Relaxed point defects in Cu2MgSiSe2S2 (Pmn21)

Each is one defect in a periodic cell, named by the atoms that it adds and removes. Nearby atoms may have rearranged, and its site needn't be the most stable one. Unless it was free, the lattice is the bulk crystal's, which may come from another functional.

One interstitial S atom (Cu16Mg8S17Se16Si8, charge -1, atomic moments summing to 0.8 μB), loosely relaxed in r2SCAN:
65
Lattice="7.7257 6.5995 -6.3449 7.7257 -6.5995 -6.3449 -7.7257 6.5995 -6.3449" pbc="T T T"
Se 7.62 5.694 -16.565
Cu 5.74 4.336 -15.672
Cu 9.513 4.61 -15.593
Se 4.313 7.48 -13.985
S 2.128 4.243 -13.567
Se 7.637 1.277 -13.487
S 2.139 10.916 -13.499
Se 3.82 0.926 -13.384
Se 11.577 0.948 -13.439
S 5.547 4.368 -13.434
S 9.889 4.406 -13.395
Cu 2.327 8.651 -13.311
Mg 7.673 5.47 -12.876
Si 3.719 5.504 -12.709
Mg 0.255 5.61 -12.652
Cu 1.899 2.195 -12.595
Cu 5.675 2.295 -12.564
Cu 9.664 2.252 -12.616
S 2.356 6.99 -11.859
Se 11.556 -1.331 -10.51
Se 3.818 -1.306 -10.425
S 9.389 2.242 -10.367
S -1.69 2.369 -10.404
Se 4.038 5.021 -10.383
Se 7.687 -1.047 -10.261
S 5.932 2.172 -10.325
S 1.729 2.254 -10.332
Se 7.734 5.592 -10.275
S -1.825 8.838 -10.248
Mg 11.605 1.173 -10.142
Se -0.056 5.674 -10.048
S 1.578 9.085 -9.959
Mg 3.617 7.547 -9.782
Si 7.666 1.142 -9.653
Mg 3.813 1.114 -9.622
Si -0.027 1.277 -9.592
Cu 9.61 -2.303 -9.456
Cu 5.758 -2.323 -9.383
Cu 9.634 4.333 -9.419
Cu 1.937 4.389 -9.425
Si -0.056 7.904 -9.421
Cu 5.973 4.227 -9.32
Cu -1.947 4.375 -9.323
Se 7.699 1.351 -7.403
Se 7.684 -5.373 -7.322
Se 0.075 1.315 -7.305
S 2.14 4.33 -7.162
S 5.714 -2.149 -7.102
S -2.128 4.325 -7.077
S 5.647 4.329 -7.096
Se 3.917 0.98 -7.035
Mg 0.011 5.435 -6.496
Si 3.934 -1.197 -6.361
Si -3.859 5.359 -6.365
Si 3.875 5.352 -6.424
Mg 7.751 5.436 -6.445
Cu 5.766 -4.299 -6.32
Cu -1.925 2.197 -6.227
Cu 2.01 2.237 -6.235
Cu 5.814 2.237 -6.168
Se 3.868 -1.283 -4.08
S -1.87 2.152 -3.965
S 1.662 2.197 -3.996
Mg 3.784 1.127 -3.265
Si -0.085 1.164 -3.261

One interstitial Se atom (Cu16Mg8S16Se17Si8, charge -2), loosely relaxed in r2SCAN:
65
Lattice="7.7257 6.5995 -6.3449 7.7257 -6.5995 -6.3449 -7.7257 6.5995 -6.3449" pbc="T T T"
S 5.417 8.373 -16.672
Se 7.626 5.748 -16.527
Cu 5.749 4.499 -15.779
Cu 9.698 4.9 -15.639
Se 11.459 0.903 -13.556
Se 7.699 1.368 -13.646
Se 3.97 0.971 -13.48
S 5.597 4.391 -13.515
S 2.121 11.057 -13.484
S 2.111 4.301 -13.444
S 9.873 4.421 -13.426
Se 3.764 7.545 -13.241
Mg 7.718 5.56 -12.877
Si 3.851 5.331 -12.691
Cu 2.024 2.133 -12.622
Cu 9.664 2.271 -12.554
Cu 5.802 2.319 -12.543
Cu 1.839 8.998 -12.529
Mg 0.008 5.278 -12.448
Se 11.445 -1.526 -10.57
Se 4.067 -1.335 -10.476
Se 7.73 -0.943 -10.409
S 2.06 1.604 -10.424
Se 3.997 5.175 -10.439
S 6.041 2.242 -10.277
S 9.455 2.234 -10.269
Se 7.8 5.62 -10.271
Se 0.84 6.462 -10.276
S -1.777 8.993 -10.35
S 1.775 9.48 -10.281
Se -0.029 3.737 -10.121
Mg 3.448 7.637 -9.84
Si -0.143 1.454 -9.708
Si 7.734 1.133 -9.559
Si 0.093 8.39 -9.554
Mg 11.203 0.73 -9.464
Mg 4.122 0.982 -9.481
Cu 2.382 3.646 -9.547
Cu 6.011 -2.308 -9.359
Cu -2.318 3.875 -9.374
Cu 5.976 4.339 -9.38
Cu 9.718 4.345 -9.397
Cu 9.426 -2.215 -9.327
Mg 0.043 5.377 -7.95
Se -0.064 1.338 -7.362
Se 7.666 -5.277 -7.267
S 2.203 4.226 -7.31
Se 7.749 1.134 -7.247
S -2.144 4.305 -7.156
S 5.622 -2.27 -7.088
S 5.673 4.397 -7.144
Se 3.873 0.993 -6.933
Si 3.833 5.342 -6.492
Si -3.804 5.413 -6.399
Mg 7.744 5.538 -6.373
Si 3.91 -1.203 -6.341
Cu 5.867 2.281 -6.285
Cu 5.578 -4.448 -6.222
Cu -1.945 2.236 -6.178
Cu 1.827 2.262 -6.208
Se 3.931 -1.208 -4.067
S -1.871 2.147 -3.912
S 1.63 2.25 -3.947
Mg 3.831 1.226 -3.347
Si -0.094 1.181 -3.212

One interstitial Se atom (Cu16Mg8S16Se17Si8, charge -1, atomic moments summing to 0.8 μB), relaxed in r2SCAN:
65
Lattice="7.7257 6.5995 -6.3449 7.7257 -6.5995 -6.3449 -7.7257 6.5995 -6.3449" pbc="T T T"
S 5.459 8.343 -16.714
Se 7.656 5.76 -16.548
Cu 5.78 4.479 -15.789
Cu 9.704 4.885 -15.679
Se 7.692 1.359 -13.649
Se 3.957 0.97 -13.465
S 5.604 4.379 -13.524
S 2.114 11.041 -13.494
S 2.109 4.301 -13.444
S 9.878 4.413 -13.447
Se 3.775 7.546 -13.234
Mg 7.721 5.516 -12.837
Si 3.86 5.323 -12.704
Cu 2.016 2.135 -12.614
Cu 9.664 2.272 -12.569
Cu 5.796 2.312 -12.545
Mg 0.017 5.333 -12.506
Cu 1.844 8.988 -12.531
Se 11.471 -1.489 -10.548
Se 4.06 -1.368 -10.489
Se 7.741 -0.939 -10.425
S 2.057 1.729 -10.393
Se 4.021 5.192 -10.445
S -1.775 8.971 -10.354
S 6.027 2.239 -10.283
S 9.45 2.244 -10.292
Se 0.9 6.421 -10.303
S 1.747 9.451 -10.283
Se 7.804 5.615 -10.243
Se -0.139 3.732 -10.018
Mg 3.506 7.67 -9.849
Si 7.73 1.14 -9.578
Si -0.118 1.43 -9.645
Si 0.081 8.336 -9.557
Mg 11.195 0.768 -9.453
Mg 4.126 0.937 -9.507
Cu 2.321 3.77 -9.517
Cu 6.04 -2.289 -9.354
Cu -2.469 3.759 -9.376
Cu 5.971 4.33 -9.367
Cu 9.744 4.349 -9.412
Cu 9.445 -2.217 -9.343
Mg 0.049 5.39 -7.84
Se 7.669 -5.269 -7.266
Se 7.747 1.159 -7.269
Se -0.059 1.3 -7.322
S 2.19 4.237 -7.261
S -2.172 4.303 -7.178
Se 3.729 7.507 -7.218
S 5.633 -2.264 -7.088
S 5.661 4.392 -7.133
Se 3.874 0.99 -6.958
Si 3.841 5.358 -6.475
Si 3.908 -1.203 -6.362
Si -3.83 5.411 -6.409
Mg 7.737 5.538 -6.404
Cu 5.576 -4.448 -6.256
Cu 5.857 2.273 -6.286
Cu -1.937 2.25 -6.183
Cu 1.843 2.242 -6.207
Se 3.939 -1.191 -4.083
S -1.851 2.167 -3.915
S 1.643 2.252 -3.948
Mg 3.827 1.238 -3.324
Si -0.08 1.188 -3.21

One interstitial Se atom (Cu16Mg8S16Se17Si8, charge -3, atomic moments summing to 0.5 μB), relaxed in r2SCAN:
65
Lattice="7.7257 6.5995 -6.3449 7.7257 -6.5995 -6.3449 -7.7257 6.5995 -6.3449" pbc="T T T"
S 5.453 8.36 -16.717
Se 7.679 5.741 -16.505
Cu 5.819 4.423 -15.784
Cu 9.762 4.857 -15.697
Se 11.456 0.906 -13.54
Se 3.971 0.977 -13.484
Se 7.696 1.267 -13.506
S 5.581 4.35 -13.514
S 9.884 4.377 -13.463
S 2.109 11.063 -13.501
S 2.07 4.312 -13.427
Se 3.809 7.519 -13.294
Mg 7.721 5.501 -12.953
Si 3.839 5.318 -12.714
Cu 2.014 2.134 -12.648
Cu 1.907 8.978 -12.581
Cu 5.825 2.299 -12.501
Cu 9.636 2.254 -12.526
Mg 0.015 5.358 -12.352
Se 11.47 -1.51 -10.552
Se 4.128 -1.28 -10.505
Se 3.957 5.186 -10.454
Se 7.742 -0.94 -10.378
S 2.074 1.646 -10.444
S -1.907 8.929 -10.381
S 1.949 9.446 -10.366
Se 7.783 5.618 -10.322
S 9.457 2.239 -10.241
S 6.049 2.264 -10.234
Se 0.706 6.603 -10.167
Se -0.037 3.801 -10.084
Mg 3.415 7.603 -9.805
Si -0.111 1.476 -9.733
Mg 11.229 0.754 -9.49
Mg 4.124 1.005 -9.492
Si 7.738 1.137 -9.523
Cu 2.381 3.67 -9.51
Cu 6.02 -2.316 -9.354
Cu -2.374 3.831 -9.397
Cu 5.954 4.377 -9.371
Cu 9.688 4.368 -9.41
Si 0.075 8.668 -9.417
Cu 9.452 -2.228 -9.327
Mg 0.035 5.399 -7.932
Se -0.065 1.306 -7.385
Se 7.67 -5.31 -7.301
S 2.203 4.22 -7.283
Se 7.754 1.162 -7.217
S -2.173 4.282 -7.182
S 5.663 -2.264 -7.076
S 5.662 4.391 -7.135
Se 3.834 0.963 -6.968
Si 3.831 5.344 -6.47
Si 3.909 -1.23 -6.38
Si -3.812 5.416 -6.419
Mg 7.736 5.512 -6.352
Cu 5.597 -4.446 -6.262
Cu 5.817 2.257 -6.291
Cu -1.918 2.241 -6.171
Cu 1.809 2.242 -6.215
Se 3.903 -1.235 -4.107
S 1.63 2.248 -3.955
S -1.887 2.144 -3.906
Mg 3.798 1.194 -3.349
Si -0.1 1.181 -3.248

One interstitial Mg atom (Cu16Mg9S16Se16Si8, charge +2), relaxed in r2SCAN:
65
Lattice="7.7257 6.5995 -6.3449 7.7257 -6.5995 -6.3449 -7.7257 6.5995 -6.3449" pbc="T T T"
Se 7.649 5.629 -16.661
Cu 9.575 4.39 -15.752
Cu 5.727 4.269 -15.741
Se 7.727 1.319 -13.617
S 9.858 4.335 -13.49
S 2.099 4.439 -13.513
S 5.593 4.369 -13.493
Se 3.871 0.964 -13.376
Se 11.6 0.956 -13.387
Se 3.879 7.602 -13.398
S 2.216 11.007 -13.401
Mg 7.736 5.395 -12.795
Si 3.866 5.422 -12.746
Cu 9.688 2.249 -12.556
Cu 5.779 2.281 -12.591
Cu 1.813 2.461 -12.542
Cu 1.997 8.874 -12.537
Mg 1.821 -0.045 -11.723
Se 11.581 -1.286 -10.467
Se 3.889 -1.243 -10.475
Se 3.839 5.323 -10.471
S 1.767 2.147 -10.272
S -1.728 2.257 -10.271
S 6.026 2.266 -10.339
S 9.495 2.282 -10.295
S -1.729 8.813 -10.292
S 1.751 8.865 -10.288
Se 7.707 -0.933 -10.197
Se 0.027 5.631 -10.23
Se 7.708 5.645 -10.149
Mg 11.596 1.123 -9.643
Si 7.761 1.254 -9.557
Mg 3.852 7.726 -9.618
Si 0.023 7.809 -9.551
Si -0.058 1.171 -9.497
Mg 4.017 1.173 -9.482
Cu 9.63 -2.209 -9.426
Cu 1.921 4.344 -9.409
Cu 5.725 4.32 -9.421
Cu -1.873 4.365 -9.409
Cu 5.861 -2.241 -9.323
Cu 9.644 4.376 -9.325
Mg 7.582 5.264 -7.411
Se 7.76 1.383 -7.278
Se 7.716 -5.366 -7.237
Se 0.021 1.226 -7.228
S 5.455 4.217 -7.165
S 5.62 -2.256 -7.084
S -1.974 4.294 -7.145
S 2.081 4.34 -7.148
Se 3.849 0.939 -6.965
Mg 7.704 -1.031 -6.459
Si 3.859 -1.254 -6.358
Si -3.639 5.357 -6.447
Si 3.815 5.372 -6.401
Mg 0.067 5.534 -6.424
Cu 5.757 -4.363 -6.177
Cu -1.919 2.198 -6.185
Cu 5.779 2.166 -6.182
Cu 1.936 2.266 -6.207
Se 3.866 -1.318 -4.073
S -1.738 2.268 -3.923
S 1.761 2.272 -3.943
Mg 3.873 1.112 -3.322
Si 0.026 1.28 -3.214

One interstitial Mg atom (Cu16Mg9S16Se16Si8, charge +1, atomic moments summing to 0.6 μB), loosely relaxed in r2SCAN:
65
Lattice="7.7257 6.5995 -6.3449 7.7257 -6.5995 -6.3449 -7.7257 6.5995 -6.3449" pbc="T T T"
Se 7.67 5.627 -16.649
Cu 5.739 4.298 -15.75
Cu 9.622 4.417 -15.712
Se 7.722 1.375 -13.626
S 2.112 4.424 -13.502
S 5.579 4.386 -13.496
Se 3.906 0.918 -13.354
Se 11.599 0.951 -13.395
S 9.858 4.33 -13.446
Se 3.862 7.653 -13.372
S 1.937 11.021 -13.411
Mg 7.728 5.389 -12.807
Si 3.86 5.453 -12.757
Cu 5.746 2.292 -12.575
Cu 1.954 2.378 -12.593
Cu 9.7 2.226 -12.544
Cu 1.928 8.912 -12.539
Mg 1.856 -0.152 -11.804
Se 11.577 -1.277 -10.476
Se 3.825 5.343 -10.481
Se 3.893 -1.2 -10.415
S -1.731 2.238 -10.274
S 1.767 2.157 -10.299
S 6.012 2.26 -10.323
S 9.482 2.27 -10.287
S -1.739 8.827 -10.279
S 1.753 8.898 -10.283
Se 7.709 -0.945 -10.172
Se 0.04 5.66 -10.245
Se 7.676 5.671 -10.186
Mg 11.588 1.133 -9.62
Mg 3.844 7.748 -9.632
Si 0.03 7.835 -9.559
Si -0.038 1.166 -9.517
Mg 3.978 1.172 -9.466
Si 7.748 1.241 -9.544
Cu 9.635 -2.218 -9.416
Cu 1.915 4.337 -9.417
Cu 5.705 4.326 -9.444
Cu -1.827 4.353 -9.421
Cu 5.825 -2.237 -9.312
Cu 9.588 4.37 -9.338
Mg 7.481 5.308 -7.46
Se 7.723 -5.325 -7.253
Se 7.731 1.32 -7.272
Se 0.037 1.202 -7.25
S 5.419 4.198 -7.183
S -1.696 4.303 -7.169
S 5.61 -2.264 -7.066
S 2.078 4.34 -7.148
Se 3.853 0.946 -6.928
Mg 7.707 -1.075 -6.464
Si -3.562 5.173 -6.486
Si 3.808 5.366 -6.413
Mg 0.159 5.615 -6.386
Si 3.859 -1.25 -6.326
Cu 5.757 -4.378 -6.18
Cu -1.883 2.23 -6.211
Cu 5.79 2.179 -6.167
Cu 1.929 2.266 -6.205
Se 3.867 -1.331 -4.037
S -1.75 2.286 -3.935
S 1.761 2.265 -3.942
Mg 3.874 1.103 -3.257
Si 0.007 1.295 -3.224

One interstitial Si atom (Cu16Mg8S16Se16Si9, charge +4), loosely relaxed in r2SCAN:
65
Lattice="7.7257 6.5995 -6.3449 7.7257 -6.5995 -6.3449 -7.7257 6.5995 -6.3449" pbc="T T T"
Se 7.782 5.603 -16.641
Cu 5.904 4.282 -15.837
Cu 9.657 4.325 -15.748
Se 7.782 1.246 -13.677
S 5.752 4.334 -13.573
S 9.836 4.34 -13.496
S 2.21 4.449 -13.506
Se 3.936 7.663 -13.495
S 2.131 10.98 -13.527
Se 11.574 0.921 -13.369
Se 3.876 1.02 -13.39
Si 4.137 5.519 -12.943
Mg 7.821 5.506 -12.768
Cu 5.838 2.231 -12.645
Cu 9.685 2.25 -12.605
Cu 1.983 2.34 -12.559
Cu 2.031 8.906 -12.602
Si 1.868 4.34 -11.232
Se 3.891 5.274 -10.614
Se 3.835 -1.29 -10.494
Se -0.036 5.547 -10.535
Se 11.639 -1.339 -10.436
S -1.719 2.226 -10.355
S 6.037 2.28 -10.385
S 9.514 2.292 -10.358
S -1.674 8.768 -10.351
S 1.832 8.836 -10.355
S 1.813 2.227 -10.239
Se 7.678 5.628 -10.192
Se 7.68 -0.924 -10.075
Mg 11.592 1.123 -9.756
Cu 9.619 -2.254 -9.569
Mg 4.082 1.048 -9.59
Si -0.106 1.11 -9.559
Si 7.787 1.341 -9.574
Mg 3.915 7.809 -9.554
Si 0.104 7.879 -9.589
Cu 5.693 -2.325 -9.419
Cu -1.883 4.275 -9.397
Cu 5.824 4.315 -9.378
Cu 9.654 4.39 -9.437
Cu 1.205 4.162 -8.972
Se 7.763 -5.273 -7.266
Mg 7.536 -1.076 -7.329
Se 0.028 1.304 -7.312
Se 7.789 1.408 -7.298
S 5.52 -2.373 -7.166
S -2.106 4.409 -7.155
S 5.546 4.311 -7.148
Se 3.901 0.934 -7.044
S 2.014 4.315 -6.93
Mg 7.7 5.462 -6.554
Si 3.853 -1.255 -6.403
Si 3.841 5.349 -6.386
Si -3.88 5.412 -6.423
Cu -1.89 2.31 -6.259
Mg -0.075 5.509 -6.322
Cu 5.772 -4.442 -6.243
Cu 2.005 2.139 -6.181
Cu 5.789 2.22 -6.241
Se 3.917 -1.325 -4.12
S -1.714 2.228 -4.002
S 1.783 2.191 -3.934
Mg 3.911 1.074 -3.29
Si 0.018 1.218 -3.209

S in place of one Mg atom (Cu16Mg7S17Se16Si8, charge -2), loosely relaxed in r2SCAN:
64
Lattice="7.7257 6.5995 -6.3449 7.7257 -6.5995 -6.3449 -7.7257 6.5995 -6.3449" pbc="T T T"
Se 7.717 5.598 -16.562
Cu 9.692 4.365 -15.792
Cu 5.743 4.39 -15.735
Se 7.677 1.196 -13.682
Se 3.829 0.984 -13.467
S 5.601 4.332 -13.484
S 9.906 4.311 -13.527
S 2.173 4.365 -13.51
S 2.178 10.95 -13.496
Se 11.575 0.978 -13.399
Se 3.888 7.594 -13.391
Mg 7.767 5.269 -12.788
Mg 0.255 12.212 -12.754
Si 3.899 5.41 -12.727
Cu 5.802 2.223 -12.607
Cu 9.521 2.262 -12.62
Cu 1.981 8.855 -12.565
Cu 1.969 2.273 -12.55
Se 11.576 -1.25 -10.501
Se 3.861 -1.187 -10.487
Se 3.784 5.252 -10.48
Se -0.162 5.815 -10.537
Se 7.688 -0.91 -10.267
S -1.779 2.232 -10.295
S 1.656 2.25 -10.287
S 5.944 2.278 -10.319
S 9.428 2.262 -10.345
S -1.79 8.927 -10.334
S 1.742 8.863 -10.315
Se 7.738 5.671 -10.228
Mg 11.532 1.142 -9.633
Si -0.054 1.168 -9.559
Si 7.686 1.212 -9.587
Mg 3.819 7.648 -9.647
Si -0.051 7.888 -9.566
Mg 3.837 1.202 -9.53
Cu 5.809 -2.189 -9.437
Cu 9.541 -2.151 -9.395
Cu 9.629 4.348 -9.407
Cu -1.843 4.368 -9.397
Cu 5.809 4.403 -9.416
Cu 0.872 4.14 -9.29
S 3.036 4.051 -7.482
Se 7.708 -5.23 -7.277
Se -0.091 1.046 -7.297
Se 7.741 1.375 -7.311
S 5.618 -2.27 -7.166
S -2.068 4.42 -7.137
S 5.986 4.437 -7.113
S 1.068 4.589 -7.111
Se 3.819 0.94 -6.963
Mg 7.751 -1.079 -6.777
Si 3.902 -1.234 -6.403
Si -3.785 5.39 -6.447
Si 4.212 5.427 -6.415
Cu 5.773 2.27 -6.265
Cu 5.725 -4.353 -6.207
Cu -1.871 2.343 -6.23
Cu 0.889 2.716 -5.966
Se 3.863 -1.333 -4.114
S -1.806 2.253 -3.946
S 1.678 2.303 -3.938
Mg 3.853 1.119 -3.387
Si -0.044 1.253 -3.216

S in place of one Mg atom (Cu16Mg7S17Se16Si8, charge -4), relaxed in r2SCAN:
64
Lattice="7.7257 6.5995 -6.3449 7.7257 -6.5995 -6.3449 -7.7257 6.5995 -6.3449" pbc="T T T"
Se 7.743 5.578 -16.504
Cu 5.804 4.325 -15.741
Cu 9.779 4.356 -15.743
Se 7.665 1.363 -13.696
Se 3.895 0.997 -13.546
S 9.848 4.289 -13.458
S 2.178 4.366 -13.469
S 5.646 4.392 -13.485
Se 3.852 7.606 -13.516
Se 11.557 0.849 -13.418
S 2.109 11.039 -13.445
Mg 7.777 5.487 -12.856
Si 3.905 5.445 -12.788
Cu 2.012 2.208 -12.723
Cu 9.674 2.136 -12.635
Cu 5.775 2.286 -12.574
Cu 2.042 8.932 -12.545
Se 11.634 -1.422 -10.51
S 1.619 2.137 -10.5
Se 3.875 5.34 -10.542
Se 3.845 -1.02 -10.441
Se -0.075 5.696 -10.425
S -1.811 2.2 -10.287
S 5.972 2.248 -10.293
S 9.403 2.179 -10.33
Se 7.717 5.63 -10.272
S -1.773 8.848 -10.333
S 1.763 8.863 -10.308
Mg 11.502 0.972 -9.786
Cu 1.689 4.341 -9.672
Se 7.599 -1.032 -9.625
Si -0.056 1.181 -9.594
Mg 3.818 7.693 -9.587
Si -0.031 7.848 -9.551
Si 7.674 1.199 -9.453
Cu 5.532 -2.347 -9.385
Cu 9.727 -2.284 -9.396
Cu 9.588 4.274 -9.368
Mg 3.788 1.495 -9.32
Cu -1.853 4.345 -9.32
Cu 5.827 4.358 -9.307
S 2.935 3.533 -7.995
Se 7.731 -5.291 -7.349
Se 0 1.308 -7.311
Se 7.752 1.489 -7.186
S 5.554 -2.437 -7.073
S -2.091 4.458 -7.064
S 5.678 4.496 -7.055
Mg 7.676 -1.048 -6.86
Se 3.906 0.794 -6.842
Si 3.358 5.145 -6.544
Si -3.816 5.438 -6.413
Mg 7.72 5.523 -6.402
Si 3.884 -1.365 -6.312
Cu -1.981 2.327 -6.293
Cu 5.752 2.384 -6.252
Cu 1.351 3.079 -6.33
Cu 5.718 -4.551 -6.194
S 1.294 5.33 -6.19
S 1.657 2.264 -4.076
Se 3.851 -1.413 -4.024
S -1.82 2.212 -4.012
Mg 3.806 1.099 -3.494
Si -0.035 1.225 -3.285

S in place of one Mg atom (Cu16Mg7S17Se16Si8, charge -1, atomic moments summing to 0.8 μB), relaxed in r2SCAN:
64
Lattice="7.7257 6.5995 -6.3449 7.7257 -6.5995 -6.3449 -7.7257 6.5995 -6.3449" pbc="T T T"
Se 7.726 5.594 -16.573
Cu 9.693 4.359 -15.787
Cu 5.775 4.393 -15.725
Se 7.668 1.163 -13.673
Se 3.839 0.972 -13.473
S 5.618 4.332 -13.473
S 9.894 4.303 -13.522
S 2.173 4.371 -13.52
S 2.172 10.942 -13.5
Se 11.588 0.992 -13.402
Se 3.888 7.589 -13.36
Mg 7.775 5.286 -12.762
Mg 0.229 12.185 -12.775
Si 3.899 5.396 -12.718
Cu 5.783 2.206 -12.608
Cu 9.534 2.215 -12.643
Cu 1.994 2.273 -12.576
Cu 1.969 8.847 -12.563
Se 3.862 -1.207 -10.488
Se 11.595 -1.225 -10.461
Se 3.764 5.246 -10.467
Se -0.156 5.797 -10.53
Se 7.686 -0.898 -10.282
S -1.771 2.234 -10.301
S 1.664 2.248 -10.301
S 5.949 2.288 -10.312
S 9.43 2.263 -10.35
S -1.778 8.923 -10.326
S 1.745 8.857 -10.308
Se 7.734 5.675 -10.208
Mg 3.836 7.653 -9.666
Si -0.049 1.164 -9.584
Mg 3.848 1.181 -9.552
Si 7.691 1.224 -9.588
Mg 11.535 1.177 -9.597
Si -0.039 7.874 -9.573
Cu 5.825 -2.173 -9.439
Cu 9.545 -2.118 -9.419
Cu 9.631 4.345 -9.413
Cu -1.847 4.372 -9.41
Cu 5.788 4.416 -9.414
Cu 0.932 4.144 -9.287
S 2.957 4.062 -7.387
Se 7.724 -5.235 -7.272
Se -0.089 1.056 -7.313
Se 7.721 1.392 -7.308
S 5.615 -2.266 -7.173
S -2.083 4.409 -7.154
S 5.923 4.431 -7.114
S 0.987 4.624 -7.113
Se 3.797 0.931 -6.982
Mg 7.75 -1.071 -6.77
Si 3.894 -1.244 -6.407
Si -3.796 5.378 -6.446
Si 4.192 5.458 -6.366
Cu 5.723 2.273 -6.272
Cu 5.751 -4.34 -6.212
Cu -1.849 2.336 -6.244
Cu 0.962 2.697 -6.002
Se 3.86 -1.335 -4.121
S -1.788 2.265 -3.951
S 1.69 2.312 -3.936
Mg 3.863 1.111 -3.394
Si -0.04 1.261 -3.21

S in place of one Mg atom (Cu16Mg7S17Se16Si8, charge -3, atomic moments summing to 0.7 μB), relaxed in r2SCAN:
64
Lattice="7.7257 6.5995 -6.3449 7.7257 -6.5995 -6.3449 -7.7257 6.5995 -6.3449" pbc="T T T"
Se 7.742 5.587 -16.516
Cu 5.814 4.334 -15.734
Cu 9.756 4.349 -15.745
Se 7.657 1.283 -13.665
Se 3.885 0.989 -13.522
S 9.845 4.292 -13.466
S 2.177 4.365 -13.473
S 5.641 4.384 -13.481
Se 3.852 7.611 -13.501
Se 11.533 0.87 -13.405
S 2.11 11.016 -13.449
Si 3.905 5.446 -12.794
Mg 7.77 5.459 -12.825
Cu 2.008 2.211 -12.707
Cu 9.622 2.155 -12.623
Cu 5.778 2.275 -12.573
Cu 2.023 8.914 -12.534
Se 11.635 -1.389 -10.485
Se 3.839 -1.063 -10.452
S 1.634 2.159 -10.478
Se 3.87 5.354 -10.542
Se -0.09 5.691 -10.43
S -1.806 2.215 -10.289
S 9.389 2.199 -10.324
S 5.939 2.264 -10.286
S -1.772 8.85 -10.309
S 1.744 8.855 -10.294
Se 7.703 5.63 -10.245
Se 7.615 -0.993 -9.751
Mg 11.504 1.02 -9.757
Cu 1.714 4.365 -9.712
Si -0.054 1.185 -9.61
Mg 3.811 7.709 -9.592
Si 7.653 1.224 -9.461
Si -0.034 7.825 -9.536
Cu 5.575 -2.316 -9.387
Cu 9.709 -2.265 -9.392
Mg 3.776 1.399 -9.368
Cu 9.594 4.288 -9.37
Cu -1.869 4.356 -9.329
Cu 5.779 4.367 -9.302
S 2.925 3.626 -7.965
Se 7.722 -5.279 -7.343
Se -0.016 1.281 -7.318
Se 7.735 1.469 -7.193
S 5.563 -2.411 -7.088
S -2.088 4.447 -7.075
S 5.688 4.495 -7.041
Mg 7.687 -1.059 -6.873
Se 3.89 0.822 -6.861
Si 3.489 5.191 -6.503
Cu 1.455 2.95 -6.381
Si -3.816 5.419 -6.421
Mg 7.748 5.536 -6.41
Si 3.88 -1.346 -6.329
Cu -1.974 2.325 -6.289
Cu 5.718 -4.526 -6.199
Cu 5.754 2.378 -6.224
S 1.335 5.169 -6.234
S 1.656 2.269 -4.054
Se 3.843 -1.392 -4.045
S -1.82 2.23 -4.005
Mg 3.815 1.103 -3.455
Si -0.053 1.227 -3.276

Se in place of one Cu atom (Cu15Mg8S16Se17Si8, charge +1), loosely relaxed in r2SCAN:
64
Lattice="7.7257 6.5995 -6.3449 7.7257 -6.5995 -6.3449 -7.7257 6.5995 -6.3449" pbc="T T T"
Se 7.727 5.615 -16.637
Cu 5.824 4.348 -15.783
Cu 9.62 4.325 -15.782
Se 7.785 1.27 -13.674
S 2.136 4.484 -13.58
Se 4.043 0.889 -13.531
S 9.844 4.333 -13.528
S 5.589 4.36 -13.525
Se 3.85 7.618 -13.48
S 2.075 10.971 -13.515
Se 11.597 0.961 -13.4
Mg 7.727 5.398 -12.819
Si 3.894 5.46 -12.78
Cu 9.705 2.246 -12.592
Cu 5.883 2.269 -12.637
Cu 1.943 8.869 -12.616
Se 2.473 2.398 -11.966
Se 3.822 -1.279 -10.504
Se 11.584 -1.317 -10.486
Se 3.849 5.382 -10.491
S -1.721 2.243 -10.369
S 6.032 2.258 -10.37
S 1.722 8.837 -10.36
S 9.483 2.252 -10.338
Se -0.034 5.611 -10.278
Se 7.684 5.608 -10.268
S -1.749 8.837 -10.324
Se 7.695 -0.97 -10.232
S 1.793 2.194 -9.815
Mg 11.594 1.117 -9.726
Mg 4.061 1.066 -9.562
Si 7.755 1.226 -9.595
Si -0.005 7.801 -9.61
Mg 3.836 7.775 -9.627
Cu 9.615 -2.278 -9.46
Si -0.118 1.127 -9.515
Cu 5.761 -2.238 -9.428
Cu -1.934 4.321 -9.437
Cu 5.76 4.341 -9.444
Cu 1.903 4.445 -9.412
Cu 9.599 4.358 -9.427
Se 7.746 -5.274 -7.42
Se -0.061 1.227 -7.25
Se 7.721 1.307 -7.315
S 5.582 -2.276 -7.165
S -2.144 4.325 -7.184
S 5.573 4.336 -7.181
S 2.087 4.377 -7.139
Se 3.873 0.948 -7.01
Mg 7.663 5.552 -6.574
Mg 7.662 -1.105 -6.516
Mg -0.044 5.476 -6.466
Si 3.85 -1.254 -6.409
Si -3.886 5.329 -6.439
Si 3.854 5.375 -6.42
Cu 5.82 -4.406 -6.298
Cu -1.99 2.244 -6.26
Cu 1.926 2.248 -6.303
Cu 5.788 2.258 -6.233
Se 3.84 -1.326 -4.131
S 1.673 2.241 -4.051
S -1.802 2.269 -4.022
Mg 3.797 1.128 -3.464
Si -0.083 1.199 -3.294
